Relaxed structures from a DFT study of a Si dangling bond (backed by three Si) near the interface of SiO2 on Si0.75Ge0.25(001) strained to Si

They can include metastable forms and reference structures, such as a clean host or a free molecule. Learned potentials proposed many of the starting structures, and made any amorphous part.

A reaction's end (Ge20H8NO69Si113, net moment 1 μB), relaxed in r2SCAN:
211
Lattice="10.8886 0 0 0 10.8886 0 0.5327 0.1803 30.2467" pbc="T T T"
O 2.802 8.194 0.109
O 8.361 2.669 0.205
Si 4.44 4.12 0.631
Si 1.673 7.084 0.597
Si 7.878 7.362 0.642
Si 3.879 9.337 0.625
Si 7.264 1.553 0.732
Si 1.344 1.336 0.757
Si 9.504 3.698 0.816
Si 9.346 9.166 0.796
H 6.385 7.342 1.474
Si 2.815 5.395 1.839
Si 8.434 5.472 1.902
Si 2.845 0.057 1.994
Si 5.723 2.778 2.043
Si 0.198 8.211 2.026
Si 5.336 8.296 2.143
Si 8.294 10.839 2.079
Si 0.038 2.554 2.214
Si 4.247 1.421 3.326
Si 1.497 4.051 3.313
Si 7.027 4.188 3.366
Si 4.086 6.754 3.362
Si 9.712 6.82 3.355
Si 6.867 9.55 3.418
Si 1.52 9.574 3.399
Si 9.572 1.266 3.546
Si 2.882 2.758 4.708
Ge 0.137 5.408 4.75
Ge 5.535 5.444 4.742
Si 8.297 8.164 4.702
Si 8.297 2.777 4.783
Si 2.834 8.173 4.751
Ge 5.517 10.916 4.795
Ge 0.108 10.822 4.854
Ge 1.515 1.399 6.151
Ge 6.922 1.425 6.184
Si 4.188 4.078 6.16
Si 9.66 4.065 6.181
Ge 1.488 6.827 6.178
Ge 6.937 6.84 6.151
Si 4.167 9.508 6.167
Si 9.596 9.467 6.194
Si 2.861 5.443 7.548
Si 8.295 5.428 7.524
Si 5.546 8.195 7.543
Si 2.836 10.877 7.539
Si 8.286 10.891 7.544
Si 11.012 2.73 7.559
Si 5.532 2.758 7.562
Si 10.967 8.15 7.562
Si 4.171 1.382 8.883
Si 9.635 1.37 8.916
Si 1.508 4.068 8.902
Si 6.941 4.083 8.904
Si 4.197 6.83 8.915
Si 9.625 6.787 8.904
Si 1.466 9.513 8.892
Si 6.914 9.54 8.903
Si 8.28 8.164 10.237
Si 2.871 2.738 10.283
Si 8.293 2.744 10.294
Ge 5.564 5.438 10.297
Ge 10.994 5.4 10.278
Si 2.841 8.199 10.279
Ge 5.514 10.909 10.275
Ge 10.987 10.86 10.301
Ge 1.522 1.37 11.689
Ge 6.882 1.416 11.705
Si 4.21 4.068 11.702
Si 9.647 4.06 11.711
Ge 1.504 6.791 11.677
Ge 6.962 6.831 11.709
Si 9.587 9.473 11.654
Si 4.155 9.566 11.688
Si 10.928 8.101 13.012
Si 5.543 8.236 13.007
Si 8.212 10.823 12.991
Si 11.028 2.716 13.057
Si 2.901 5.432 13.074
Si 8.325 5.43 13.102
Si 2.849 10.903 13.141
Si 5.529 2.781 13.167
Si 9.594 1.286 14.255
Si 1.41 9.427 14.319
Si 1.546 4.056 14.414
Si 4.257 6.885 14.379
Si 6.869 9.528 14.435
Si 6.968 4.133 14.509
Si 9.639 6.799 14.504
Si 4.177 1.417 14.566
Si 10.889 10.751 15.586
Si 8.365 2.65 15.707
Si 2.796 8.158 15.706
Ge 11.081 5.41 15.824
Ge 5.762 5.74 15.847
Si 8.266 8.222 15.807
Si 3.02 2.974 15.948
Ge 5.569 10.916 15.915
O 1.07 0.897 16.28
Si 10.068 3.616 16.988
Si 4.202 4.602 17.088
Si 1.808 6.573 17.125
Si 3.945 9.609 17.103
Si 9.414 9.759 17.101
Si 7.291 1.162 17.159
Si 0.805 2.004 17.435
O 2.313 2.622 17.449
Ge 6.932 7.184 17.5
O 3.021 5.604 17.656
O 8.361 10.905 17.659
H 3.014 10.533 17.811
O 5.011 3.98 18.358
H 9.64 3.976 18.352
O 1.102 7.219 18.441
O 9.988 8.97 18.424
O 6.8 2.015 18.462
Si 5.332 8.563 18.616
O 11.198 1.19 18.744
Si 6.315 3.413 19.116
O 7.54 4.484 19.161
O 9.588 6.418 19.186
Si 10.628 7.674 19.169
Si 8.005 6.038 19.378
O 5.925 9.858 19.46
O 4.762 7.527 19.768
Si 10.919 1.233 20.331
O 5.842 3.119 20.617
O 9.329 1.174 20.693
O 11.037 8.136 20.664
O 0.667 2.608 20.859
O 4.65 0.795 21.034
O 7.746 6.36 20.965
Si 5.637 10.411 20.96
O 0.705 10.781 20.959
O 3.254 2.971 21.243
Si 4.565 7.668 21.375
Si 4.714 2.353 21.474
O 1.582 4.97 21.598
Si 10.94 9.445 21.608
O 7.041 10.889 21.573
O 3.039 7.267 21.725
Si 8.597 0.261 21.828
Si 1.769 3.351 21.769
O 4.933 9.198 21.786
O 9.362 9.724 21.875
O 5.52 6.671 22.209
Si 7.026 6.127 22.404
Si 2.318 6.066 22.533
O 7.021 4.562 22.848
O 5.214 2.551 23.006
O 0.808 9.17 22.999
O 8.742 1.001 23.249
O 1.483 2.832 23.27
O 3.451 5.225 23.329
O 1.315 6.679 23.635
O 7.709 6.983 23.602
Si 6.226 3.525 23.819
H 1.962 3.206 24.017
Si 0.673 8.062 24.164
O 10.021 7.785 24.479
Si 8.095 1.224 24.703
O 7.22 2.585 24.677
O 5.375 4.417 24.87
Si 3.925 5.116 24.859
Si 8.592 7.245 24.933
O 7.179 10.815 25.098
O 2.802 4.164 25.542
O 4.007 6.583 25.52
O 1.393 8.594 25.489
O 9.325 1.424 25.732
O 8.75 5.85 25.752
O 7.963 8.395 25.905
O 5.442 8.816 25.887
H 2.866 10.592 25.996
Si 6.867 9.577 26.103
O 0.768 2.699 26.327
Si 4.537 7.661 26.602
Si 2.176 9.453 26.61
Si 10.173 2.245 26.829
Si 2.025 3.579 26.831
O 9.38 3.619 27.168
Si 8.963 5.185 27.214
O 3.274 8.428 27.264
O 3.047 2.628 27.645
O 5.217 4.143 27.622
O 6.885 10.205 27.604
O 1.59 4.836 27.74
O 5.395 6.816 27.704
O 1.123 10.006 27.705
O 5.313 1.43 27.956
O 7.563 5.275 27.998
O 10.134 6.024 27.985
O 10.381 1.227 28.074
Si 4.529 2.81 28.258
Si 5.994 5.415 28.283
Si 6.13 0.238 28.707
H 8.125 8.382 28.7
Si 0.569 5.521 28.79
Si 11.126 10.846 28.763
H 6.654 7.761 29.216
N 7.627 7.898 29.43
O 1.367 6.72 29.528
O 10.057 9.842 29.458
O 5.111 10.183 29.545
O 7.206 0.957 29.666
O 4.478 3.108 29.847
O 10.982 4.383 29.826
O 5.755 5.386 29.896
O 1.164 0.464 29.972
H 2.425 2.601 30.188

A reaction's end (Ge20H8NO69Si113, net moment 1 μB), relaxed in r2SCAN:
211
Lattice="10.8886 0 0 0 10.8886 0 0.5327 0.1803 30.2467" pbc="T T T"
O 2.819 8.204 0.134
O 8.37 2.655 0.203
Si 4.436 4.163 0.641
Si 1.671 7.103 0.589
Si 7.366 7.798 0.582
Si 3.919 9.344 0.625
Si 7.26 1.552 0.738
Si 1.357 1.3 0.753
Si 9.509 3.669 0.839
Si 9.253 9.221 0.771
H 7.716 6.258 1.037
Si 2.825 5.424 1.849
Si 2.851 0.03 1.998
Si 5.706 2.772 2.034
Si 0.126 8.203 1.976
Si 5.54 8.268 1.969
Si 8.309 10.888 2.125
Si 0.081 2.552 2.211
Si 8.46 5.251 2.16
Si 4.238 1.414 3.328
Si 1.509 4.071 3.316
Si 4.22 6.771 3.264
Si 9.697 6.822 3.375
Si 1.495 9.541 3.367
Si 6.864 9.574 3.423
Si 6.995 4.047 3.492
Si 9.613 1.29 3.572
Si 2.886 2.763 4.71
Si 2.894 8.159 4.67
Si 8.288 8.188 4.711
Ge 5.521 0.034 4.809
Ge 0.136 5.409 4.756
Ge 5.535 5.429 4.753
Si 8.312 2.718 4.873
Ge 0.13 10.803 4.854
Ge 1.548 6.818 6.139
Ge 1.531 1.388 6.152
Ge 6.938 1.371 6.248
Si 4.196 4.065 6.173
Si 9.672 4.063 6.205
Ge 6.951 6.827 6.151
Si 4.169 9.495 6.15
Si 9.616 9.456 6.201
Si 8.309 5.426 7.539
Si 11.012 8.136 7.539
Si 5.553 8.182 7.535
Si 2.852 10.865 7.537
Si 0.14 2.717 7.565
Si 5.549 2.748 7.574
Si 2.875 5.429 7.555
Si 8.305 10.843 7.583
Si 4.185 1.371 8.887
Si 9.647 1.359 8.925
Si 1.521 4.055 8.909
Si 6.954 4.078 8.914
Si 4.21 6.821 8.916
Si 9.656 6.785 8.898
Si 1.482 9.506 8.892
Si 6.922 9.505 8.922
Si 8.3 8.144 10.247
Si 2.886 2.727 10.29
Si 8.306 2.736 10.299
Ge 5.577 5.433 10.305
Ge 11.007 5.391 10.282
Si 2.854 8.192 10.28
Ge 5.528 10.896 10.279
Ge 11.003 10.851 10.307
Ge 1.537 1.361 11.697
Ge 6.894 1.407 11.709
Si 4.223 4.06 11.707
Si 9.659 4.052 11.717
Ge 1.518 6.783 11.68
Ge 6.98 6.817 11.722
Si 9.601 9.465 11.659
Si 4.167 9.556 11.694
Si 10.941 8.094 13.016
Si 5.558 8.229 13.011
Si 8.225 10.816 12.995
Si 11.042 2.71 13.062
Si 2.914 5.425 13.079
Si 8.339 5.418 13.113
Si 2.863 10.894 13.148
Si 5.543 2.774 13.171
Si 9.604 1.281 14.259
Si 1.422 9.42 14.325
Si 1.557 4.053 14.42
Si 4.269 6.88 14.384
Si 6.881 9.524 14.44
Si 6.98 4.125 14.518
Si 9.651 6.793 14.51
Si 4.19 1.413 14.569
Si 10.9 10.747 15.589
Si 8.378 2.644 15.714
Si 2.807 8.153 15.714
Ge 11.094 5.408 15.832
Si 8.278 8.219 15.812
Ge 5.773 5.737 15.853
Ge 5.583 10.916 15.919
Si 3.034 2.971 15.951
O 1.082 0.897 16.277
Si 10.08 3.613 16.993
Si 4.212 4.6 17.094
Si 1.819 6.57 17.138
Si 3.955 9.613 17.103
Si 9.425 9.758 17.105
Si 7.304 1.159 17.166
Si 0.818 2.002 17.434
O 2.327 2.617 17.452
Ge 6.939 7.186 17.506
O 3.031 5.6 17.666
O 8.372 10.901 17.666
H 3.023 10.537 17.809
O 5.022 3.977 18.363
H 9.652 3.971 18.358
O 10.001 8.969 18.427
O 6.814 2.014 18.47
O 1.112 7.214 18.457
Si 5.339 8.572 18.619
O 11.212 1.183 18.741
Si 6.327 3.413 19.121
O 7.55 4.487 19.171
O 9.595 6.421 19.2
Si 10.636 7.676 19.179
Si 8.01 6.043 19.385
O 5.933 9.866 19.466
O 4.757 7.542 19.769
Si 10.924 1.24 20.325
O 5.851 3.121 20.623
O 9.332 1.183 20.679
O 11.036 8.147 20.675
O 0.67 2.619 20.848
O 4.648 0.804 21.036
O 7.741 6.372 20.97
Si 5.64 10.422 20.964
O 0.708 10.793 20.966
O 3.255 2.986 21.233
Si 4.558 7.683 21.375
Si 4.713 2.363 21.473
O 1.579 4.984 21.589
Si 10.939 9.459 21.615
O 7.043 10.908 21.579
O 3.031 7.286 21.727
Si 8.6 0.284 21.824
Si 1.769 3.364 21.758
O 4.935 9.21 21.79
O 9.363 9.745 21.885
O 5.507 6.68 22.206
Si 7.014 6.142 22.405
Si 2.308 6.081 22.528
O 7.008 4.579 22.852
O 5.201 2.565 23.008
O 0.804 9.184 23.009
O 8.753 1.047 23.235
O 1.483 2.845 23.259
O 3.439 5.238 23.326
O 1.302 6.688 23.632
O 7.687 7.002 23.606
Si 6.211 3.542 23.82
H 1.953 3.226 24.007
Si 0.659 8.07 24.165
O 10.005 7.795 24.471
Si 8.092 1.251 24.686
O 7.211 2.608 24.676
O 5.355 4.428 24.874
Si 3.909 5.133 24.858
Si 8.572 7.268 24.933
O 7.174 10.831 25.037
O 2.777 4.194 25.545
O 3.992 6.603 25.513
O 1.367 8.592 25.501
O 9.303 1.443 25.74
O 8.726 5.878 25.762
O 7.949 8.43 25.897
O 5.429 8.838 25.855
H 2.831 10.61 25.966
Si 6.847 9.616 26.063
O 0.753 2.711 26.322
Si 4.525 7.691 26.582
Si 2.156 9.472 26.601
Si 10.157 2.267 26.832
Si 2.007 3.594 26.831
O 9.372 3.647 27.175
Si 8.949 5.213 27.223
O 3.269 8.461 27.252
O 6.845 10.287 27.541
O 3.042 2.654 27.64
O 5.196 4.196 27.63
O 5.39 6.858 27.691
O 1.114 10.03 27.703
O 1.556 4.831 27.755
O 5.322 1.495 27.979
O 7.554 5.313 28.018
O 10.121 6.059 27.987
O 10.377 1.252 28.081
Si 4.516 2.86 28.268
Si 5.982 5.46 28.293
H 8.308 8.431 28.548
Si 6.117 0.271 28.696
H 6.699 7.991 28.738
Si 0.553 5.552 28.795
Si 11.104 10.855 28.761
N 7.594 8.107 29.18
O 10.021 9.841 29.425
O 1.38 6.747 29.504
O 5.083 10.214 29.514
O 7.213 0.932 29.678
O 4.453 3.164 29.855
O 10.938 4.464 29.869
O 5.743 5.437 29.904
O 1.11 0.432 30.01
H 2.423 2.535 30.138

A reaction's end (Ge20H8NO69Si113, net moment 1 μB), relaxed in r2SCAN:
211
Lattice="10.8886 0 0 0 10.8886 0 0.5327 0.1803 30.2467" pbc="T T T"
O 2.836 8.198 0.115
O 8.347 2.716 0.198
Si 4.428 4.13 0.631
Si 1.681 7.107 0.589
Si 3.937 9.32 0.649
Si 1.305 1.3 0.724
Si 7.267 1.589 0.75
Si 9.47 3.759 0.827
Si 9.252 9.194 0.877
Si 7.562 7.529 0.976
Si 2.842 5.432 1.833
Si 8.373 5.531 1.932
Si 2.853 0.061 1.963
Si 5.712 2.796 2.042
Si 0.165 8.212 2.005
Si 5.575 8.253 1.993
Si 8.303 0.025 2.132
Si 0.063 2.611 2.183
Si 4.237 1.434 3.314
Si 1.53 4.081 3.302
Si 4.215 6.793 3.27
Si 7.037 4.181 3.379
Si 9.714 6.831 3.371
Si 1.525 9.575 3.362
Si 6.876 9.589 3.436
Si 9.628 1.322 3.552
Si 2.897 2.78 4.695
Ge 0.161 5.421 4.743
Ge 5.559 5.462 4.735
Si 2.905 8.19 4.666
Si 8.317 8.205 4.699
Ge 5.519 0.06 4.796
Si 8.328 2.801 4.786
Ge 0.144 10.836 4.838
Ge 1.541 1.417 6.143
Si 4.21 4.095 6.147
Ge 1.552 6.851 6.123
Ge 6.966 6.862 6.142
Si 4.178 9.523 6.147
Ge 6.948 1.445 6.176
Si 9.685 4.088 6.184
Si 9.627 9.49 6.185
Si 0.144 2.743 7.549
Si 5.559 2.78 7.548
Si 2.885 5.462 7.527
Si 8.321 5.451 7.517
Si 5.562 8.212 7.523
Si 11.018 8.167 7.523
Si 2.859 10.891 7.526
Si 8.309 10.906 7.531
Si 4.198 1.398 8.865
Si 9.653 1.387 8.905
Si 1.532 4.085 8.883
Si 6.965 4.103 8.892
Si 4.218 6.848 8.898
Si 9.665 6.811 8.877
Si 1.491 9.529 8.877
Si 6.936 9.553 8.884
Si 8.309 8.18 10.213
Si 2.894 2.754 10.264
Si 8.312 2.761 10.282
Ge 11.016 5.416 10.26
Ge 5.583 5.454 10.282
Si 2.862 8.214 10.265
Ge 5.537 10.923 10.26
Ge 11.005 10.872 10.286
Si 9.607 9.487 11.641
Ge 1.543 1.384 11.671
Ge 6.903 1.429 11.694
Si 4.23 4.082 11.687
Si 9.668 4.077 11.696
Ge 1.525 6.805 11.664
Ge 6.987 6.847 11.688
Si 4.177 9.581 11.674
Si 11.048 2.729 13.04
Si 10.946 8.114 12.999
Si 5.565 8.248 12.99
Si 8.232 10.835 12.98
Si 2.92 5.443 13.06
Si 8.344 5.443 13.087
Si 2.868 10.916 13.125
Si 5.545 2.792 13.153
Si 9.614 1.299 14.243
Si 1.427 9.441 14.305
Si 1.564 4.067 14.4
Si 4.276 6.898 14.363
Si 6.887 9.539 14.422
Si 6.987 4.144 14.493
Si 9.655 6.811 14.49
Si 4.192 1.43 14.553
Si 10.904 10.76 15.576
Si 8.38 2.66 15.695
Si 2.811 8.168 15.692
Ge 11.097 5.42 15.809
Ge 5.776 5.747 15.832
Si 8.28 8.23 15.797
Si 3.032 2.982 15.938
Ge 5.585 10.926 15.901
O 1.082 0.899 16.286
Si 10.082 3.628 16.975
Si 7.306 1.171 17.145
Si 4.214 4.612 17.074
Si 1.821 6.583 17.112
Si 3.961 9.619 17.089
Si 9.426 9.767 17.089
Si 0.816 2.015 17.429
O 2.324 2.633 17.441
Ge 6.943 7.187 17.489
O 3.036 5.617 17.646
O 8.376 10.915 17.65
H 3.034 10.54 17.804
O 5.023 3.991 18.346
H 9.655 3.991 18.339
O 1.112 7.224 18.433
O 10 8.98 18.416
O 6.81 2.019 18.452
Si 5.342 8.566 18.602
O 11.206 1.21 18.746
Si 6.324 3.418 19.103
O 7.551 4.486 19.157
O 9.597 6.428 19.189
Si 10.639 7.683 19.159
Si 8.013 6.042 19.369
O 5.936 9.859 19.453
O 4.764 7.536 19.758
Si 10.917 1.247 20.329
O 5.843 3.124 20.605
O 9.326 1.187 20.694
O 11.05 8.146 20.657
O 0.659 2.621 20.869
Si 5.635 10.418 20.946
O 4.642 0.8 21.011
O 7.749 6.353 20.962
O 0.699 10.794 20.962
O 3.25 2.983 21.232
Si 4.566 7.677 21.363
Si 4.71 2.357 21.453
O 1.579 4.983 21.604
Si 10.934 9.453 21.598
O 7.033 10.907 21.57
O 3.04 7.28 21.721
Si 8.592 0.264 21.817
Si 1.768 3.362 21.767
O 4.935 9.206 21.778
O 9.351 9.723 21.851
O 5.518 6.676 22.199
Si 7.021 6.123 22.393
Si 2.316 6.083 22.53
O 7.009 4.561 22.854
O 5.206 2.545 22.989
O 0.784 9.183 23.003
O 8.74 0.981 23.253
O 1.494 2.843 23.271
O 3.451 5.243 23.327
O 1.32 6.699 23.64
O 7.704 6.978 23.596
Si 6.213 3.513 23.811
H 1.975 3.226 24.011
Si 0.665 8.077 24.168
O 10.016 7.784 24.495
Si 8.089 1.209 24.701
O 7.206 2.566 24.67
O 5.354 4.393 24.869
Si 3.916 5.115 24.856
Si 8.587 7.227 24.924
O 7.185 10.794 25.115
O 2.77 4.18 25.532
O 4.02 6.575 25.532
O 1.377 8.615 25.498
O 9.316 1.413 25.733
O 8.756 5.811 25.72
O 7.943 8.351 25.924
O 5.429 8.831 25.935
Si 6.874 9.563 26.124
H 2.808 10.61 26.122
O 0.754 2.681 26.361
Si 4.525 7.658 26.62
Si 2.131 9.431 26.671
Si 10.162 2.208 26.849
Si 2.019 3.573 26.828
O 9.357 3.586 27.186
Si 8.98 5.155 27.18
O 3.247 8.395 27.282
O 3.072 2.625 27.6
O 5.266 4.109 27.601
O 6.932 10.19 27.632
O 1.587 4.822 27.749
O 5.406 6.813 27.714
O 1.057 9.914 27.783
O 5.323 1.417 27.974
O 7.585 5.346 27.995
O 10.132 6.024 27.956
O 10.351 1.171 28.081
Si 4.535 2.8 28.256
Si 5.987 5.394 28.27
Si 6.157 0.24 28.724
Si 0.575 5.54 28.787
Si 11.035 10.773 28.812
H 8.036 6.943 28.856
H 8.361 8.557 28.955
H 6.811 8.007 29.102
N 7.781 7.804 29.34
O 1.377 6.745 29.502
O 9.922 9.775 29.477
O 5.165 10.141 29.536
O 7.23 0.961 29.679
O 4.435 3.138 29.83
O 10.95 4.435 29.83
O 5.783 5.37 29.878
H 2.355 2.455 30.008
O 1.01 0.374 30.073

A reaction's end (Ge20H8NO69Si113, net moment 1 μB), relaxed in r2SCAN:
211
Lattice="10.8886 0 0 0 10.8886 0 0.5327 0.1803 30.2467" pbc="T T T"
O 2.851 8.194 0.131
O 8.363 2.688 0.219
H 9.199 7.482 0.266
Si 4.448 4.107 0.631
Si 1.707 7.086 0.582
Si 3.949 9.327 0.638
Si 1.318 1.315 0.725
Si 7.282 1.551 0.733
Si 9.466 3.762 0.823
Si 7.442 7.401 0.801
Si 9.296 9.057 0.755
Si 2.845 5.399 1.836
Si 8.329 5.507 1.929
Si 2.852 0.058 1.971
Si 5.729 2.764 2.048
Si 0.201 8.199 2
Si 5.551 8.212 1.995
Si 8.298 10.822 2.072
Si 0.045 2.596 2.187
Si 4.244 1.418 3.321
Si 1.51 4.07 3.306
Si 4.194 6.768 3.282
Si 9.694 6.829 3.331
Si 7.027 4.157 3.395
Si 1.522 9.572 3.371
Si 6.861 9.558 3.411
Si 9.602 1.266 3.512
Si 2.889 2.768 4.703
Ge 0.14 5.422 4.73
Ge 5.55 5.445 4.742
Si 2.889 8.172 4.683
Si 8.31 8.193 4.7
Ge 5.526 0.037 4.792
Si 8.323 2.757 4.784
Ge 0.131 10.828 4.838
Ge 1.532 1.402 6.143
Ge 1.528 6.836 6.127
Ge 6.961 6.845 6.138
Si 4.179 9.508 6.147
Ge 6.941 1.421 6.183
Si 4.202 4.082 6.154
Si 9.68 4.067 6.17
Si 9.62 9.479 6.187
Si 8.317 5.433 7.515
Si 2.874 5.452 7.533
Si 5.564 8.198 7.528
Si 11.008 8.157 7.534
Si 2.855 10.879 7.527
Si 8.305 10.892 7.543
Si 0.143 2.735 7.552
Si 5.555 2.764 7.553
Si 4.193 1.385 8.871
Si 9.651 1.378 8.91
Si 1.526 4.074 8.892
Si 6.96 4.091 8.897
Si 4.213 6.836 8.902
Si 9.658 6.794 8.882
Si 1.487 9.519 8.883
Si 6.931 9.541 8.895
Si 8.305 8.167 10.221
Si 2.892 2.744 10.271
Si 8.31 2.752 10.288
Ge 5.581 5.445 10.287
Ge 11.014 5.407 10.269
Si 2.86 8.206 10.27
Ge 5.534 10.914 10.267
Ge 11.005 10.866 10.292
Si 9.606 9.479 11.643
Ge 1.542 1.376 11.678
Ge 6.9 1.422 11.698
Si 4.229 4.074 11.692
Si 9.665 4.068 11.702
Ge 1.523 6.797 11.669
Ge 6.983 6.838 11.696
Si 4.174 9.572 11.68
Si 11.047 2.723 13.047
Si 10.946 8.108 13.004
Si 5.564 8.242 12.997
Si 8.231 10.829 12.983
Si 2.92 5.438 13.066
Si 8.343 5.436 13.094
Si 2.867 10.909 13.133
Si 5.546 2.787 13.159
Si 9.612 1.293 14.247
Si 1.427 9.435 14.311
Si 1.564 4.062 14.406
Si 4.276 6.891 14.371
Si 6.887 9.534 14.428
Si 6.985 4.14 14.501
Si 9.655 6.806 14.496
Si 4.193 1.425 14.559
Si 10.905 10.757 15.58
Si 8.382 2.656 15.699
Si 2.813 8.164 15.697
Ge 11.099 5.417 15.815
Ge 5.779 5.746 15.841
Si 8.281 8.227 15.802
Si 3.035 2.979 15.943
Ge 5.587 10.923 15.906
O 1.083 0.903 16.278
Si 10.084 3.624 16.979
Si 4.217 4.609 17.081
Si 1.823 6.581 17.119
Si 3.962 9.617 17.093
Si 9.428 9.765 17.094
Si 7.307 1.169 17.151
Si 0.819 2.011 17.431
O 2.326 2.629 17.443
Ge 6.947 7.188 17.497
O 3.036 5.612 17.648
O 8.377 10.912 17.651
H 3.03 10.54 17.799
H 9.654 3.988 18.342
O 5.025 3.987 18.351
O 1.115 7.224 18.436
O 10.003 8.977 18.417
O 6.813 2.02 18.454
Si 5.345 8.57 18.609
O 11.208 1.201 18.742
Si 6.328 3.418 19.111
O 7.554 4.488 19.154
O 9.601 6.426 19.186
Si 10.641 7.682 19.166
Si 8.018 6.041 19.378
O 5.939 9.864 19.453
O 4.766 7.537 19.757
Si 10.928 1.244 20.329
O 5.853 3.124 20.611
O 9.338 1.184 20.693
O 11.051 8.147 20.66
O 0.676 2.619 20.857
O 4.658 0.802 21.022
O 7.756 6.355 20.966
Si 5.647 10.418 20.953
O 0.715 10.791 20.957
O 3.262 2.982 21.233
Si 4.57 7.676 21.365
Si 4.721 2.359 21.466
O 1.588 4.981 21.597
Si 10.951 9.455 21.605
O 7.05 10.898 21.569
O 3.044 7.278 21.717
Si 8.606 0.27 21.826
Si 1.779 3.362 21.766
O 4.942 9.204 21.777
O 9.372 9.733 21.869
O 5.523 6.673 22.193
Si 7.026 6.126 22.401
Si 2.325 6.078 22.531
O 7.016 4.564 22.853
O 5.216 2.55 22.999
O 0.817 9.181 22.998
O 8.749 1.007 23.249
O 1.497 2.84 23.266
O 3.46 5.235 23.323
O 1.327 6.693 23.637
O 7.701 6.984 23.6
Si 6.222 3.523 23.822
H 1.967 3.224 24.014
Si 0.672 8.073 24.162
O 10.016 7.792 24.454
Si 8.101 1.224 24.704
O 7.217 2.581 24.677
O 5.364 4.407 24.874
Si 3.924 5.127 24.857
Si 8.595 7.242 24.924
O 7.196 10.808 25.098
O 2.783 4.191 25.535
O 4.014 6.598 25.508
O 1.368 8.605 25.5
O 9.329 1.431 25.734
O 8.771 5.842 25.732
O 7.966 8.381 25.908
O 5.444 8.828 25.899
H 2.813 10.615 26.045
Si 6.878 9.574 26.107
O 0.784 2.677 26.335
Si 4.535 7.669 26.604
Si 2.146 9.45 26.637
Si 10.184 2.238 26.835
Si 2.032 3.579 26.827
O 9.41 3.624 27.175
Si 8.981 5.187 27.2
O 3.264 8.43 27.261
O 3.082 2.641 27.616
O 5.244 4.173 27.645
O 6.903 10.212 27.605
O 5.383 6.826 27.706
O 1.583 4.815 27.755
O 1.09 9.963 27.752
O 5.337 1.451 27.951
O 7.582 5.28 27.981
O 10.147 6.052 27.96
O 10.376 1.214 28.08
Si 4.553 2.834 28.253
Si 6.022 5.455 28.307
Si 6.151 0.258 28.697
H 8.263 7.912 28.697
Si 0.576 5.55 28.781
Si 11.066 10.81 28.786
H 6.697 8.237 29.163
N 7.554 7.766 29.401
O 9.959 9.822 29.448
O 1.411 6.737 29.499
O 5.146 10.186 29.537
O 7.227 0.974 29.656
O 4.463 3.105 29.848
O 10.95 4.456 29.846
O 5.776 5.373 29.916
O 1.067 0.398 30.039
H 2.382 2.51 30.061
